Relaxed point defects in Ag2In2Se3S (C2)

Each is one defect in a periodic cell, named by the atoms that it adds and removes. Nearby atoms may have rearranged, and its site needn't be the most stable one. Unless it was free, the lattice is the bulk crystal's, which may come from another functional.

Ge in place of one Se atom (Ag12GeIn12S6Se17, charge -2), loosely relaxed in r2SCAN+rVV10:
48
Lattice="-6.5161 -9.1972 0.0304 6.5161 -9.1972 -0.0304 -5.4501 0 10.6156" pbc="T T T"
Se -0.102 -13.737 0.026
Se -0.032 -7.65 0.006
Se -0.013 -1.506 0.002
Ge -3.805 -7.845 0.866
Ag -2.055 -12.27 1.119
Se 2.529 -10.882 1.215
Ag 4.576 -9.256 1.182
Ag -2.024 -6.166 1.345
Se 2.442 -4.734 1.253
In 0.928 -15.48 1.816
In 0.611 -9.281 1.926
In 0.697 -2.978 2.037
S -1.3 -16.561 2.67
S -1.342 -10.552 2.751
S -1.298 -4.289 2.758
In -3.441 -9.049 3.1
In -3.357 -15.371 3.342
In -3.402 -3.084 3.362
Se 1.285 -7.841 3.996
Se -5.216 -4.759 4.042
Se -5.127 -10.845 4.158
Ag -7.217 -9.279 4.161
Ag -0.831 -6.325 4.163
Ag -0.759 -12.426 4.255
Se -2.754 -13.803 5.344
Se -2.767 -7.702 5.339
Se -2.694 -1.492 5.296
Ag 1.779 -9.351 6.289
Ag -4.735 -12.368 6.436
Ag -4.689 -6.195 6.358
Se -0.247 -4.819 6.5
Se -0.281 -10.901 6.563
Se -6.761 -7.815 6.568
In -2.065 -3.132 7.217
In -2.095 -15.372 7.313
In -2.105 -9.204 7.3
S -4.167 -16.65 7.833
S -4.09 -10.554 8.028
S -4.086 -4.395 7.988
In -6.105 -15.319 8.691
In -6.112 -9.222 8.656
In -6.124 -3.097 8.678
Se -7.971 -10.906 9.317
Se -1.4 -7.831 9.4
Se -7.917 -4.798 9.435
Ag -10.031 -9.266 9.513
Ag -3.493 -6.267 9.546
Ag -3.513 -12.467 9.56

Ge in place of one Se atom (Ag12GeIn12S6Se17), loosely relaxed in r2SCAN+rVV10:
48
Lattice="-6.5161 -9.1972 0.0304 6.5161 -9.1972 -0.0304 -5.4501 0 10.6156" pbc="T T T"
Se -0.122 -13.75 0.044
Se 0.103 -7.762 0.021
Se 0.106 -1.446 0.069
Ag -1.738 -6.108 0.778
Ge -3.745 -7.743 0.919
Ag 4.552 -9.312 1.075
Ag -2.013 -12.317 1.212
Se 2.465 -4.745 1.235
Se 2.51 -10.903 1.271
In 0.743 -15.523 1.819
In 0.618 -3.116 2.04
In 0.634 -9.307 2.074
S -1.41 -4.497 2.635
S -1.36 -16.665 2.656
S -1.35 -10.575 2.811
In -3.485 -9.191 3.114
In -3.353 -15.363 3.331
In -3.414 -3.155 3.374
Se -5.232 -4.852 4.008
Se -5.213 -10.911 4.117
Se 1.291 -7.785 4.074
Ag -7.253 -9.298 4.244
Ag -0.7 -12.436 4.312
Ag -0.814 -6.254 4.333
Se -2.818 -7.712 5.245
Se -2.748 -13.787 5.314
Se -2.718 -1.55 5.307
Ag 1.877 -9.225 6.344
Ag -4.702 -6.2 6.337
Ag -4.717 -12.379 6.401
Se -0.175 -10.838 6.527
Se -6.772 -7.806 6.589
Se -0.268 -4.753 6.557
In -2.095 -9.216 7.205
In -2.057 -15.307 7.288
In -2.101 -3.094 7.294
S -4.121 -16.58 7.966
S -4.087 -10.543 7.951
S -4.107 -4.415 7.983
In -6.094 -9.244 8.635
In -6.177 -15.309 8.711
In -6.033 -2.979 8.665
Se -1.434 -7.872 9.343
Se -7.974 -4.579 9.335
Se -7.955 -10.882 9.427
Ag -9.949 -9.232 9.433
Ag -3.63 -12.326 9.627
Ag -3.443 -6.23 9.557

Ge in place of one Se atom (Ag12GeIn12S6Se17, charge +2), relaxed in r2SCAN+rVV10:
48
Lattice="-6.5161 -9.1972 0.0304 6.5161 -9.1972 -0.0304 -5.4501 0 10.6156" pbc="T T T"
Se 0.05 -7.608 0.05
Ag 4.599 -9.426 1.093
Ag -1.975 -6.216 1.088
Se 2.566 -4.829 1.194
Ag -2.178 -12.257 1.341
Se 2.481 -10.933 1.269
Se -3.965 -7.875 1.298
In 0.515 -15.416 1.533
In 0.686 -9.224 1.989
In 0.712 -3.141 1.965
S -1.342 -16.736 2.632
S -1.292 -4.432 2.685
S -1.307 -10.511 2.767
In -3.33 -15.451 3.34
In -3.397 -3.247 3.318
In -3.357 -9.194 3.429
Se -5.325 -4.893 3.734
Ag -0.731 -6.388 3.989
Se -5.216 -10.894 4.07
Se 1.346 -7.884 4.104
Ag -0.728 -12.449 4.269
Ag -7.278 -9.304 4.269
Se -2.743 -13.847 5.287
Se -2.649 -7.569 5.341
Se -2.636 -1.695 5.279
Ag -4.791 -6.155 6.08
Ag -4.729 -12.431 6.181
Ag 1.888 -9.512 6.289
Se -0.243 -10.99 6.524
Se -6.81 -7.771 6.509
In -1.965 -9.202 7.233
In -2.169 -15.378 7.296
In -2.251 -3.116 7.378
Se -6.511 -13.773 7.643
S -4.122 -10.453 7.754
S -4.108 -16.836 7.881
S -4.189 -4.539 7.918
In -5.98 -9.007 8.59
In -6.181 -3.183 8.665
In -5.789 -15.796 9.409
Se -7.851 -10.784 9.397
Se -1.463 -7.986 9.446
Se -8.144 -4.743 9.437
Ag -3.369 -12.007 9.496
Ag -3.394 -6.265 9.507
Ge -5.955 -12.563 9.741
Ag -10.063 -9.243 9.726
Se -5.422 -1.632 10.594

Ge in place of one Se atom (Ag12GeIn12S6Se17, charge -1, atomic moments summing to 0.6 μB), relaxed in r2SCAN+rVV10:
48
Lattice="-6.5161 -9.1972 0.0304 6.5161 -9.1972 -0.0304 -5.4501 0 10.6156" pbc="T T T"
Ag 4.545 -9.237 1.046
Ag -1.954 -12.246 1.136
Ag -2.03 -6.29 1.063
Se 2.516 -10.87 1.248
Se 2.572 -4.742 1.221
Se -4.085 -7.85 1.288
In 0.567 -15.224 1.811
In 0.676 -3.103 1.939
In 0.646 -9.233 1.962
S -1.375 -4.391 2.556
S -1.315 -16.692 2.724
S -1.347 -10.494 2.779
In -3.326 -15.386 3.341
In -3.415 -9.197 3.364
In -3.4 -3.138 3.355
Se 1.289 -7.8 4.029
Se -5.186 -10.946 4.085
Ag -0.78 -6.213 4.13
Se -5.156 -4.846 4.119
Ag -0.679 -12.457 4.192
Ag -7.226 -9.341 4.305
Se -2.724 -13.792 5.305
Se -2.722 -7.624 5.305
Se -2.723 -1.556 5.305
Ag 1.782 -9.337 6.303
Ag -4.767 -12.456 6.42
Se -0.256 -10.945 6.525
Ag -4.666 -6.216 6.476
Se -0.289 -4.846 6.489
Se -6.736 -7.801 6.578
In -2.03 -9.198 7.247
In -2.118 -15.385 7.269
In -2.048 -3.141 7.252
S -4.099 -10.493 7.831
S -4.13 -16.691 7.887
S -4.07 -4.395 8.052
In -6.095 -9.235 8.644
In -6.119 -3.104 8.67
In -6.014 -15.224 8.798
Se -1.36 -7.85 9.322
Se -7.965 -10.871 9.359
Se -8.016 -4.742 9.389
Ag -3.491 -12.249 9.471
Ag -9.993 -9.238 9.565
Ag -3.416 -6.292 9.554
Ge -5.449 -13.448 10.612
Se -5.45 -7.661 10.611
Se -5.449 -1.518 10.613

Ge in place of one Se atom (Ag12GeIn12S6Se17, charge +1, atomic moments summing to 0.7 μB), loosely relaxed in r2SCAN+rVV10:
48
Lattice="-6.5161 -9.1972 0.0304 6.5161 -9.1972 -0.0304 -5.4501 0 10.6156" pbc="T T T"
Se 0.05 -7.765 0.052
Se 0.071 -1.471 0.066
Ag -1.804 -6.12 0.774
Ge -3.794 -7.772 1.004
Ag 4.542 -9.269 1.054
Ag -2.022 -12.288 1.152
Se 2.532 -10.894 1.245
Se 2.493 -4.747 1.237
In 0.706 -15.439 1.769
In 0.638 -3.129 2.026
In 0.684 -9.302 2.088
S -1.391 -4.5 2.622
S -1.315 -16.677 2.657
S -1.262 -10.651 2.814
In -3.315 -9.263 3.164
In -3.314 -15.37 3.324
In -3.388 -3.146 3.35
Se -5.205 -4.858 3.977
Se -5.199 -10.848 4.065
Se 1.309 -7.766 4.083
Ag -7.271 -9.284 4.307
Ag -0.785 -6.212 4.347
Ag -0.681 -12.474 4.398
Se -2.777 -7.696 5.227
Se -2.77 -13.791 5.322
Se -2.732 -1.553 5.305
Ag -4.737 -12.315 6.317
Ag 1.858 -9.217 6.33
Ag -4.696 -6.198 6.291
Se -0.259 -4.718 6.548
Se -0.177 -10.854 6.554
Se -6.764 -7.79 6.594
In -2.101 -9.228 7.203
In -2.087 -15.331 7.282
In -2.136 -3.104 7.297
S -4.105 -10.541 7.927
S -4.126 -16.629 8.008
S -4.122 -4.456 7.982
In -6.1 -9.238 8.634
In -6.193 -15.323 8.676
In -6.053 -3.033 8.68
Se -1.464 -7.862 9.331
Se -8.028 -4.612 9.348
Se -7.977 -10.864 9.422
Ag -9.968 -9.224 9.539
Ag -3.633 -12.29 9.612
Ag -3.475 -6.234 9.614
Se -5.584 -13.731 10.601
